Relaxed surfaces of BaO (P-6m2)

Miller indices refer to the conventional cell with roughly a = 3.7 Å, c = 3.5 Å. A slab's termination, or an adsorbate's site, needn't be the most stable one. Unless it was free, the lattice is the bulk crystal's, which may come from another functional.

A (11-22) slab (12 Ba and 12 O atoms), relaxed in r2SCAN+rVV10 with the first 8 atoms held:
24
Lattice="5.0236 0 0 0 6.4287 0 0 0 29.5566" pbc="T T F"
Ba 4.563 0 12.902
O 2.051 1.071 12.902
Ba 3.191 3.214 14.153
O 0.68 4.286 14.153
Ba 1.82 0 15.404
O 4.332 1.071 15.404
Ba 0.449 3.214 16.654
O 2.961 4.286 16.654
Ba 0.253 0.24 7.982
O 2.716 1.037 8.105
Ba 3.33 3.309 8.916
O 0.919 4.438 9.056
O 4.896 1.087 10.392
Ba 2.392 0.009 10.499
Ba 0.781 3.237 11.528
O 3.348 4.22 11.563
Ba 4.231 0.022 18.029
O 1.664 1.006 17.994
Ba 2.62 3.224 19.058
O 0.116 4.302 19.165
O 4.093 1.224 20.501
Ba 1.682 0.095 20.641
O 2.296 4.252 21.452
Ba 4.759 3.454 21.575
